Relaxed surfaces of In2W3O12 (P213)

Miller indices refer to the conventional cell with roughly a = 11.0 Å. A slab's termination, or an adsorbate's site, needn't be the most stable one. Unless it was free, the lattice is the bulk crystal's, which may come from another functional.

A (110) slab (16 In, 96 O and 24 W atoms), relaxed in PBEsol with the first 87 atoms held:
136
Lattice="11.0707 0 0 0 15.6564 0 0 0 33.2022" pbc="T T F"
O 4.913 6.203 11.644
O 10.891 2.602 11.801
O 5.384 0.922 11.874
O 6.157 13.777 11.898
W 6.891 9.575 12.111
W 10.834 12.363 12.147
In 9.253 3.914 12.18
O 2.62 2.041 12.255
O 7.472 5.065 12.447
O 9.134 12.819 12.373
W 5.772 5.29 12.903
O 8.251 2.213 12.998
O 3.057 8.141 12.957
O 6.729 11.117 12.973
O 4.989 3.716 13.117
O 7.353 8.299 13.267
In 4.288 1.765 13.523
In 7.353 13.085 13.523
O 0.546 12.149 13.721
O 8.013 15.09 13.836
O 3.718 15.4 13.994
O 9.878 4.465 14.148
W 7.769 1.126 14.315
O 5.687 6.179 14.445
W 3.302 8.62 14.65
O 6.05 1.392 14.701
O 5.715 13.464 14.836
O 5.021 9.006 14.916
O 2.34 10.067 14.99
O 3.195 2.448 15.198
O 8.356 12.268 15.224
In 6.783 7.828 15.288
W 4.179 14.244 15.27
O 2.915 13.011 15.396
O 8.45 6.56 15.564
W 9.715 5.326 15.69
O 2.82 7.303 15.736
In 1.248 11.742 15.673
O 8.731 1.467 15.762
O 7.876 9.503 15.971
O 10.556 10.564 16.045
O 0.179 6.106 16.125
O 0.514 2.522 16.259
W 8.837 10.951 16.311
O 0.152 13.391 16.516
W 2.234 2.788 16.646
O 4.342 15.106 16.812
O 9.253 4.171 16.966
O 2.478 4.481 17.124
O 6.082 7.422 17.239
In 9.823 2.15 17.437
In 1.818 6.485 17.437
O 1.818 11.271 17.694
O 10.524 0.198 17.844
O 2.715 1.701 17.963
O 1.193 8.453 17.988
O 8.593 11.429 18.004
W 0.237 14.281 18.058
O 1.936 14.506 18.514
O 3.599 6.752 18.588
O 8.156 1.873 18.706
In 3.717 0 18.78
W 5.299 7.208 18.813
W 1.356 9.995 18.849
O 10.919 2.993 19.086
O 0.622 5.793 19.063
O 5.356 1.312 19.159
O 10.449 13.368 19.316
O 4.913 14.031 19.472
O 10.891 10.43 19.629
O 6.157 5.949 19.726
O 5.384 8.75 19.702
W 6.891 1.747 19.939
W 10.834 4.535 19.976
In 9.253 11.742 20.008
O 2.62 9.869 20.083
O 9.134 4.99 20.201
O 7.472 12.893 20.275
W 5.772 13.118 20.731
O 3.057 0.313 20.785
O 6.729 3.289 20.801
O 8.251 10.041 20.826
O 4.989 11.544 20.945
O 7.353 0.471 21.095
In 7.353 5.257 21.351
In 4.288 9.593 21.351
O 0.546 4.321 21.549
O 2.647 10.406 7.295
O 0.446 5.696 8.278
O 0.156 10.051 8.576
W 1.896 10.587 8.816
O 1.959 12.35 9.241
O 6.533 15.393 9.575
In 1.879 14.406 9.846
O 1.331 0.844 9.954
W 0.577 5.851 9.969
O 2.733 9.486 9.987
In 10.12 9.312 10.136
O 1.577 3.871 10.158
O 10.826 7.475 10.309
O 3.834 14.603 10.273
O 2.254 6.458 10.405
O 10.241 4.967 10.772
O 8.211 9.635 10.864
W 5.476 15.087 10.895
W 1.375 2.32 11.017
In 3.63 7.842 11.015
O 5.377 9.096 11.305
O 10.985 10.801 11.282
O 0.557 13.718 11.301
O 7.866 7.251 21.682
O 9.85 12.365 21.906
O 3.528 7.785 22.066
W 7.676 8.983 22.158
O 10.63 15.156 22.16
O 5.717 14.018 22.252
O 5.432 5.554 22.383
W 3.361 0.623 22.535
O 5.941 9.37 22.573
O 5.1 0.969 22.938
O 8.334 4.412 22.997
W 9.934 13.799 23.013
In 6.935 0.016 23.112
O 2.407 2.063 23.083
W 4.053 6.397 23.135
In 1.336 3.735 23.388
O 2.858 14.904 23.41
O 2.658 5.253 23.482
O 8.617 9.274 23.555
O 8.273 14.269 23.664
O 8.089 1.628 23.835
W 8.846 3.217 24.219
O 10.69 3.227 24.294
O 10.99 13.422 24.342
O 4.586 7.034 24.623
O 8.256 3.729 25.737

A (201) slab (24 In, 144 O and 36 W atoms), relaxed in PBEsol with the first 112 atoms held:
204
Lattice="11.0707 0 0 0 24.7549 0 0 0 31.2838" pbc="T T F"
W 10.834 1.391 11.665
O 9.134 1.895 11.735
O 2.82 12.579 11.719
W 0.237 19.933 11.715
O 8.45 11.82 11.791
O 5.356 22.831 11.91
In 3.717 21.466 11.965
O 1.936 20.291 12.076
W 7.769 6.27 12.323
W 9.715 10.689 12.3
O 1.818 16.963 12.321
O 8.013 4.512 12.405
O 3.718 4.857 12.457
O 0.179 11.566 12.466
W 6.891 23.49 12.512
O 6.05 6.645 12.606
O 8.593 17.211 12.565
In 7.353 2.512 12.742
O 3.195 7.803 12.744
O 6.729 0.471 12.842
O 6.082 13.167 13.107
O 4.913 20.143 13.136
O 0.546 1.686 13.226
O 10.449 19.465 13.197
O 1.193 14.382 13.491
O 8.731 7.05 13.589
In 1.818 12.341 13.591
O 0.514 8.208 13.727
W 1.356 16.118 13.821
O 3.057 22.397 13.768
O 5.715 3.287 13.867
O 9.253 9.996 13.876
O 2.478 10.341 13.928
W 4.179 4.164 14.032
W 2.234 8.583 14.01
O 7.353 22.645 14.012
O 7.472 19.317 14.257
O 10.891 16.777 14.423
In 9.253 18.142 14.368
O 2.915 3.033 14.542
O 8.356 2.274 14.614
O 3.599 12.958 14.598
W 5.772 19.675 14.618
W 5.299 13.461 14.668
In 9.823 8.228 14.962
O 5.384 15.206 15.024
O 2.62 16.388 15.031
O 2.34 0.112 15.087
In 1.248 1.918 15.206
O 4.342 5.469 15.223
W 3.302 23.386 15.222
O 4.989 18.25 15.319
O 0.622 12.199 15.352
O 5.021 23.837 15.353
O 0.152 3.749 15.484
O 2.715 7.969 15.603
O 8.251 16.786 15.681
O 5.687 21.006 15.8
O 10.556 0.918 15.931
O 6.157 12.556 15.932
O 10.524 6.505 15.965
W 8.837 1.369 16.061
O 9.878 19.286 16.061
In 6.783 22.837 16.078
O 7.876 24.642 16.196
O 8.156 8.367 16.253
O 10.919 9.549 16.26
In 4.288 16.527 16.322
W 10.834 11.293 16.616
W 0.237 5.08 16.666
O 9.134 11.797 16.686
O 8.45 21.722 16.742
O 2.82 22.481 16.67
In 3.717 6.613 16.916
O 5.356 7.978 16.861
O 1.936 5.438 17.027
O 1.818 2.11 17.272
W 7.769 16.172 17.274
W 9.715 20.591 17.251
O 8.013 14.414 17.356
O 3.718 14.759 17.408
O 0.179 21.468 17.417
O 8.593 2.358 17.516
W 6.891 8.637 17.463
O 6.05 16.547 17.557
In 7.353 12.414 17.693
O 3.195 17.705 17.695
O 6.729 10.373 17.793
O 10.449 4.612 18.148
O 4.913 5.29 18.087
O 6.082 23.069 18.058
O 0.546 11.588 18.177
O 1.193 24.284 18.442
O 8.731 16.952 18.54
In 1.818 22.243 18.542
O 3.057 7.544 18.719
O 0.514 18.11 18.678
W 1.356 1.265 18.772
O 5.715 13.189 18.818
O 9.253 19.898 18.827
O 2.478 20.243 18.879
O 7.353 7.792 18.963
W 4.179 14.066 18.983
W 2.234 18.485 18.961
O 7.472 4.464 19.208
In 9.253 3.289 19.319
O 10.891 1.924 19.374
O 2.915 12.935 19.493
O 3.599 22.86 19.549
W 5.772 4.822 19.569
O 8.356 12.176 19.565
W 5.299 23.363 19.619
O 1.562 23.219 6.621
O 2.309 7.052 7.348
O 1.282 1.204 7.558
W 1.032 24.159 7.948
O 5.082 9.906 7.987
O 5.092 18.963 8.165
O 6.262 3.395 8.253
O 1.203 4.643 8.369
O 10.318 23.725 8.354
In 1.8 2.739 8.722
W 1.47 6.413 8.685
O 7.679 9.037 8.736
O 10.937 7.283 8.846
O 2.968 12.394 8.904
O 2.556 18.042 9.253
O 1.973 23.734 9.34
O 3.671 2.918 9.434
W 6.037 9.609 9.365
In 9.294 8.176 9.543
W 4.126 18.973 9.585
W 5.354 3.578 9.692
O 8.279 17.193 9.749
O 2.316 14.958 9.984
O 5.318 5.337 10.054
O 2.503 6.594 10.124
O 3.887 20.765 10.094
W 3.277 13.449 10.218
In 9.85 23.056 10.162
O 6.267 11.142 10.275
O 5.054 13.812 10.294
In 1.36 16.768 10.263
O 0.601 2.277 10.368
O 5.229 8.371 10.386
O 0.143 18.605 10.58
O 8.314 6.791 10.704
O 10.6 15.902 10.761
O 4.991 18.158 10.839
O 10.487 21.334 10.942
O 6.196 2.674 10.994
O 9.919 9.413 11.053
In 6.754 13.012 11.128
O 7.972 14.655 11.069
W 8.843 16.25 11.055
O 8.109 23.241 11.221
In 4.286 6.699 11.309
O 10.879 24.393 11.381
O 5.344 0.362 19.903
In 9.821 18.056 19.975
O 2.574 1.514 20.063
W 3.308 8.505 20.229
O 2.437 10.1 20.214
In 1.219 11.742 20.156
O 4.383 15.342 20.231
O 4.951 3.421 20.342
O 0.661 22.081 20.29
O 10.527 6.597 20.445
O 5.065 8.853 20.523
O 2.779 17.964 20.58
O 5.679 6.15 20.704
O 10.764 16.384 20.898
O 6.136 22.478 20.916
In 6.895 7.987 21.021
O 10.589 10.942 20.99
O 0.731 13.613 21.009
In 4.314 1.698 21.121
W 8.812 11.306 21.066
O 9.423 3.99 21.19
O 8.039 18.161 21.16
O 10.854 19.418 21.229
O 7.852 9.797 21.3
O 2.744 7.562 21.535
W 10.889 21.177 21.592
W 9.661 5.782 21.698
In 3.758 16.579 21.74
O 9.207 21.837 21.85
O 7.508 1.02 21.944
W 0.502 15.145 21.919
O 8.091 6.713 22.031
O 8.504 12.361 22.38
O 5.401 17.471 22.438
O 2.144 15.718 22.548
W 7.005 18.342 22.598
In 7.335 22.015 22.562
O 4.782 1.03 22.93
O 6.739 20.112 22.915
O 0.726 21.36 23.03
O 10.627 5.792 23.119
W 6.567 0.596 23.336
O 10.617 14.849 23.297
O 6.817 23.551 23.726
O 7.844 17.703 23.936
O 7.097 1.536 24.663

A (210) slab (24 In, 144 O and 36 W atoms), relaxed in PBEsol with the first 114 atoms held:
204
Lattice="11.0707 0 0 0 24.7549 0 0 0 31.9979" pbc="T T F"
In 1.248 0.558 11.85
O 4.989 8.605 11.837
O 10.556 24.078 11.83
O 5.356 14.316 11.859
In 1.818 19.768 11.861
O 2.915 1.849 11.988
O 6.082 20.719 11.969
W 5.772 10.166 12.132
W 7.769 5.769 12.155
W 8.837 24.36 12.205
W 4.179 3.059 12.259
O 10.919 15.933 12.321
O 6.05 5.899 12.606
W 6.891 14.481 12.736
O 3.599 19.657 13.037
O 1.193 21.46 13.006
O 9.878 8.989 13.053
O 3.057 12.854 13.085
O 0.152 1.856 13.171
O 0.622 18.597 13.184
O 3.195 6.743 13.411
O 7.353 12.905 13.429
W 5.299 20.018 13.395
O 8.731 5.634 13.636
O 1.818 24.227 13.618
W 10.834 17.115 13.652
O 5.687 10.522 13.876
O 6.157 18.535 13.863
O 4.342 3.388 13.994
O 6.729 15.672 14.041
O 9.134 17.475 14.01
O 8.593 24.279 13.962
W 1.356 22.651 14.311
O 0.514 6.478 14.441
O 5.384 21.2 14.726
W 9.715 9.318 14.788
W 3.302 12.772 14.842
W 0.237 2.212 14.915
W 2.234 6.608 14.892
O 8.45 10.529 15.059
O 0.546 16.414 15.078
O 10.524 3.773 15.209
In 6.783 11.819 15.197
O 5.021 13.055 15.217
In 7.353 17.365 15.186
O 10.891 22.817 15.188
O 1.936 2.282 15.418
In 9.823 5.753 15.441
O 0.179 9.921 15.447
O 2.62 22.141 15.441
O 2.82 11.179 15.457
O 9.253 7.819 15.633
O 2.34 14.038 15.623
O 10.449 0.948 15.82
O 2.715 5.161 15.798
O 2.478 8.063 15.881
In 3.717 3.289 16.035
In 9.253 23.942 15.963
O 8.013 19.167 16.117
O 4.913 1.528 16.178
O 8.251 22.07 16.2
O 7.876 13.192 16.375
O 3.718 19.412 16.365
O 8.356 16.051 16.541
O 7.472 0.194 16.58
O 8.156 5.089 16.557
O 5.715 17.309 16.551
In 4.288 21.478 16.557
O 5.356 4.414 16.81
In 1.818 9.866 16.812
O 10.556 14.176 16.781
In 1.248 15.411 16.801
O 4.989 23.458 16.788
O 6.082 10.817 16.92
O 2.915 16.702 16.939
W 5.772 0.264 17.083
W 7.769 20.622 17.106
W 8.837 14.458 17.156
W 4.179 17.912 17.21
O 10.919 6.031 17.272
O 6.05 20.752 17.557
W 6.891 4.579 17.687
O 3.057 2.952 18.036
O 3.599 9.755 17.988
O 1.193 11.558 17.957
O 9.878 23.842 18.004
O 0.622 8.695 18.135
O 0.152 16.709 18.122
W 5.299 10.116 18.346
O 7.353 3.003 18.38
O 3.195 21.596 18.362
W 10.834 7.213 18.603
O 1.818 14.325 18.569
O 8.731 20.487 18.587
O 5.687 0.62 18.827
O 6.157 8.633 18.814
O 8.593 14.377 18.913
O 4.342 18.241 18.945
O 6.729 5.77 18.992
O 9.134 7.574 18.961
W 1.356 12.749 19.262
O 0.514 21.331 19.392
O 5.384 11.298 19.677
W 9.715 24.171 19.739
W 3.302 2.87 19.793
W 2.234 21.461 19.843
W 0.237 17.065 19.866
O 8.45 0.627 20.01
O 0.546 6.512 20.029
In 6.783 1.918 20.148
In 7.353 7.463 20.137
O 10.891 12.915 20.139
O 5.021 3.153 20.168
O 10.524 18.626 20.16
O 0.164 2.696 7.586
O 1.354 7.915 7.899
O 0.266 11.956 8.047
O 10.202 19.049 8.147
O 3.059 16.992 8.318
O 2.682 22.789 8.308
O 8.686 2.054 8.943
W 10.536 2.516 9.144
O 0.558 16.2 9.407
W 1.356 8.272 9.57
O 1.408 10.034 9.749
O 5.198 22.646 9.729
W 0.295 11.992 9.751
W 2.283 16.577 9.785
W 9.646 19.142 9.756
O 8.201 20.307 9.78
W 3.338 22.646 9.877
O 10.613 4.039 9.959
O 0.432 1.311 10.114
O 10.461 13.538 10.142
O 10.792 7.839 10.245
O 9.203 17.467 10.295
In 6.84 21.658 10.309
In 7.472 2.501 10.436
O 2.766 7.385 10.375
O 1.954 12.471 10.358
O 10.079 10.86 10.455
O 3.114 15.133 10.488
In 9.98 15.494 10.492
O 2.814 21.082 10.554
O 10.99 19.764 10.747
O 2.385 17.983 10.912
O 2.666 23.964 10.889
O 7.915 4.387 11.049
In 9.339 9.08 11.041
In 3.654 13.246 11.127
O 4.932 11.462 11.234
O 8.175 7.246 11.273
O 7.84 23.191 11.297
O 3.755 4.581 11.442
O 5.685 2.449 11.458
In 4.183 6.678 11.635
O 7.448 10.011 11.567
O 8.158 14.97 11.589
O 8.388 1.271 11.803
O 2.853 1.205 20.195
O 2.623 12.261 20.409
O 1.913 17.219 20.43
In 9.718 20.552 20.363
O 0.15 0.026 20.54
O 9.291 22.649 20.556
O 2.305 4.039 20.701
O 2.64 19.985 20.725
O 10.468 15.769 20.763
In 9.189 13.984 20.871
O 2.38 22.843 20.949
In 3.804 18.151 20.956
O 8.201 3.266 21.108
O 7.921 9.247 21.086
O 5.455 7.466 21.251
O 8.35 6.149 21.444
In 4.445 11.736 21.506
O 8.649 12.098 21.51
O 4.544 16.37 21.543
O 7.489 14.759 21.64
O 8.302 19.845 21.623
In 1.936 24.729 21.562
In 1.305 5.573 21.689
O 3.668 9.764 21.703
O 5.256 19.392 21.753
O 5.967 1.165 21.884
O 4.926 13.692 21.856
O 5.078 23.191 22.039
W 8.873 4.585 22.121
O 2.666 6.923 22.218
W 4.111 8.089 22.242
W 7.818 10.654 22.213
W 5.83 15.238 22.247
O 6.943 17.197 22.248
O 10.734 4.584 22.269
W 6.892 18.958 22.428
O 6.093 11.031 22.59
W 5 24.714 22.854
O 3.151 0.422 23.055
O 8.218 4.442 23.69
O 8.594 10.238 23.68
O 4.666 8.182 23.851
O 5.801 15.275 23.951
O 6.889 19.316 24.099
O 5.699 24.534 24.412

A (210) slab (24 In, 144 O and 36 W atoms), relaxed in PBEsol with the first 132 atoms held:
204
Lattice="11.0707 0 0 0 24.7549 0 0 0 32.7013" pbc="T T F"
O 4.913 1.528 11.579
O 8.251 22.07 11.601
O 7.876 13.192 11.776
O 3.718 19.412 11.765
O 8.356 16.051 11.942
O 7.472 0.194 11.98
O 8.156 5.089 11.958
O 5.715 17.309 11.952
In 4.288 21.478 11.958
O 5.356 4.414 12.211
In 1.818 9.866 12.213
O 10.556 14.176 12.182
In 1.248 15.411 12.201
O 4.989 23.458 12.189
O 6.082 10.817 12.321
O 2.915 16.702 12.34
W 5.772 0.264 12.484
W 7.769 20.622 12.507
W 8.837 14.458 12.556
W 4.179 17.912 12.61
O 10.919 6.031 12.673
O 6.05 20.752 12.958
W 6.891 4.579 13.088
O 3.057 2.952 13.437
O 3.599 9.755 13.388
O 1.193 11.558 13.357
O 9.878 23.842 13.404
O 0.622 8.695 13.536
O 0.152 16.709 13.522
W 5.299 10.116 13.746
O 7.353 3.003 13.781
O 3.195 21.596 13.763
W 10.834 7.213 14.004
O 1.818 14.325 13.97
O 8.731 20.487 13.988
O 5.687 0.62 14.228
O 6.157 8.633 14.215
O 8.593 14.377 14.314
O 4.342 18.241 14.346
O 6.729 5.77 14.393
O 9.134 7.574 14.362
W 1.356 12.749 14.662
O 0.514 21.331 14.793
O 5.384 11.298 15.078
W 9.715 24.171 15.14
W 3.302 2.87 15.194
W 2.234 21.461 15.244
W 0.237 17.065 15.267
O 8.45 0.627 15.41
O 0.546 6.512 15.429
In 6.783 1.918 15.549
In 7.353 7.463 15.538
O 10.891 12.915 15.54
O 5.021 3.153 15.569
O 10.524 18.626 15.561
O 0.179 0.019 15.799
O 2.82 1.277 15.808
O 2.62 12.239 15.793
O 1.936 17.134 15.77
In 9.823 20.605 15.793
O 2.34 4.136 15.974
O 9.253 22.672 15.985
O 2.715 20.014 16.149
O 10.449 15.801 16.172
O 2.478 22.916 16.233
In 9.253 14.04 16.314
In 3.717 18.142 16.387
O 8.013 9.265 16.468
O 4.913 16.381 16.53
O 8.251 12.168 16.552
O 7.876 3.291 16.727
O 3.718 9.51 16.716
O 8.356 6.149 16.893
O 5.715 7.407 16.903
In 4.288 11.576 16.909
O 7.472 15.047 16.931
O 8.156 19.942 16.909
O 10.556 4.274 17.133
O 4.989 13.556 17.14
In 1.248 5.509 17.152
O 5.356 19.267 17.162
In 1.818 24.719 17.164
O 6.082 0.915 17.272
O 2.915 6.8 17.291
W 5.772 15.117 17.435
W 8.837 4.556 17.507
W 7.769 10.72 17.458
W 4.179 8.01 17.561
O 10.919 20.884 17.624
O 6.05 10.85 17.909
W 6.891 19.432 18.039
O 1.193 1.656 18.308
O 3.599 24.608 18.339
O 9.878 13.94 18.355
O 3.057 17.805 18.388
O 0.152 6.807 18.473
O 0.622 23.548 18.487
W 5.299 0.214 18.697
O 3.195 11.694 18.714
O 7.353 17.856 18.732
O 1.818 4.423 18.921
O 8.731 10.585 18.939
W 10.834 22.066 18.955
O 5.687 15.473 19.179
O 6.157 23.486 19.166
O 8.593 4.475 19.265
O 4.342 8.339 19.297
O 6.729 20.623 19.344
O 9.134 22.426 19.313
W 1.356 2.847 19.613
O 0.514 11.429 19.744
O 5.384 1.396 20.029
W 9.715 14.269 20.091
W 3.302 17.723 20.145
W 0.237 7.163 20.218
W 2.234 11.559 20.195
O 8.45 15.48 20.361
O 0.546 21.365 20.38
O 10.891 3.013 20.491
O 10.524 8.724 20.512
In 6.783 16.77 20.5
O 5.021 18.006 20.52
In 7.353 22.316 20.489
O 2.62 2.337 20.744
O 1.936 7.233 20.721
In 9.823 10.704 20.744
O 0.179 14.872 20.75
O 2.82 16.13 20.759
O 9.253 12.77 20.936
O 2.34 18.989 20.925
O 10.449 5.899 21.123
O 2.715 10.112 21.1
O 5.516 20.284 7.409
O 0.223 2.019 8.398
O 1.535 22.817 8.378
O 10.2 9.18 8.508
O 2.808 12.729 8.56
O 3.097 6.98 8.674
W 5.463 19.526 8.947
O 6.89 18.246 9.033
O 3.988 18.63 9.068
O 0.565 6.348 9.796
W 1.368 23.203 10.036
W 0.303 2.09 10.097
W 9.643 9.276 10.115
O 8.19 10.454 10.112
O 1.396 0.226 10.23
W 2.298 6.691 10.16
W 3.297 12.838 10.187
O 5.159 12.852 10.218
O 5.524 20.78 10.292
O 10.458 3.651 10.476
O 1.97 2.684 10.606
O 10.752 22.741 10.556
O 9.222 7.604 10.657
In 6.801 11.756 10.67
O 10.055 1.009 10.827
In 9.982 5.584 10.847
In 7.385 17.51 10.786
O 2.409 14.253 10.933
O 3.082 5.288 10.972
O 2.777 11.351 10.984
O 2.632 22.324 11.004
O 10.989 9.918 11.098
O 2.445 8.185 11.183
In 9.312 23.97 11.388
In 3.658 3.336 11.478
O 8.251 19.136 11.618
O 2.716 13.045 21.083
In 9.194 4.091 21.223
In 3.776 8.211 21.313
O 7.981 23.997 21.519
O 5.453 22.264 21.603
O 8.618 2.139 21.73
O 8.167 9.857 21.697
O 8.312 20.83 21.717
O 7.945 17.929 21.769
In 4.447 1.842 21.854
O 4.52 6.418 21.875
In 1.85 14.672 21.915
In 1.266 20.426 22.032
O 3.687 24.577 22.045
O 7.506 4.742 22.095
O 5.216 9.441 22.145
O 4.923 3.775 22.225
O 11.059 11.402 22.409
W 7.834 0.736 22.541
O 6.931 7.201 22.471
W 8.832 19.344 22.515
O 10.695 19.33 22.483
W 5.839 5.337 22.604
O 2.654 21.727 22.589
W 4.107 22.906 22.586
W 6.903 8.979 22.665
O 6.1 1.079 22.905
O 9.523 13.551 23.634
O 1.355 13.936 23.668
W 10.998 12.656 23.754
O 8.632 0.447 24.027
O 8.343 19.452 24.142
O 4.665 23.002 24.193
O 5.759 5.408 24.303
O 7.07 9.365 24.324
O 11.052 11.898 25.292
